Relaxed crystal structures

SrAu11Ga (C2/m), relaxed in r2SCAN:
{"group": "C2/m", "cell": {"a": 5.508, "b": 13.254, "c": 7.121, "beta": 106.55}, "sites": [["Sr", "2a", 0, 0, 0], ["Au", "2c", 0, 0, 0.5], ["Au", "4e", 0.25, 0.25, 0], ["Au", "8j", 0.0732, 0.3936, 0.223], ["Au", "8j", 0.1334, 0.1793, 0.3487], ["Ga", "2d", 0, 0.5, 0.5]]}

SrAu11Sn (C2/m), relaxed in r2SCAN:
{"group": "C2/m", "cell": {"a": 5.546, "b": 12.953, "c": 7.53, "beta": 107.1}, "sites": [["Sr", "2a", 0, 0, 0], ["Au", "2c", 0, 0, 0.5], ["Au", "4e", 0.25, 0.25, 0], ["Au", "8j", 0.0803, 0.3928, 0.2108], ["Au", "8j", 0.1265, 0.1837, 0.346], ["Sn", "2d", 0, 0.5, 0.5]]}

SrAu11Ge (C2/m), relaxed in r2SCAN:
{"group": "C2/m", "cell": {"a": 5.535, "b": 13.307, "c": 7.087, "beta": 105.58}, "sites": [["Sr", "2a", 0, 0, 0], ["Au", "2c", 0, 0, 0.5], ["Au", "4e", 0.25, 0.25, 0], ["Au", "8j", 0.0689, 0.3932, 0.2207], ["Au", "8j", 0.1248, 0.1816, 0.348], ["Ge", "2d", 0, 0.5, 0.5]]}

BaAu11Ga (C2/m), relaxed in r2SCAN:
{"group": "C2/m", "cell": {"a": 5.517, "b": 13.121, "c": 7.3, "beta": 104.99}, "sites": [["Ba", "2a", 0, 0, 0], ["Au", "2c", 0, 0, 0.5], ["Au", "4e", 0.25, 0.25, 0], ["Au", "8j", 0.0714, 0.3913, 0.2301], ["Au", "8j", 0.1252, 0.1827, 0.3488], ["Ga", "2d", 0, 0.5, 0.5]]}

SrAu11In (C2/m), relaxed in r2SCAN:
{"group": "C2/m", "cell": {"a": 5.61, "b": 12.876, "c": 7.555, "beta": 110.14}, "sites": [["Sr", "2a", 0, 0, 0], ["Au", "2c", 0, 0, 0.5], ["Au", "4e", 0.25, 0.25, 0], ["Au", "8j", 0.098, 0.3917, 0.2164], ["Au", "8j", 0.1562, 0.1776, 0.343], ["In", "2d", 0, 0.5, 0.5]]}

SrAu11Tl (C2/m), relaxed in r2SCAN:
{"group": "C2/m", "cell": {"a": 5.629, "b": 12.958, "c": 7.567, "beta": 107.66}, "sites": [["Sr", "2a", 0, 0, 0], ["Au", "2c", 0, 0, 0.5], ["Au", "4e", 0.25, 0.25, 0], ["Au", "8j", 0.0882, 0.3944, 0.2051], ["Au", "8j", 0.1072, 0.1886, 0.3462], ["Tl", "2d", 0, 0.5, 0.5]]}
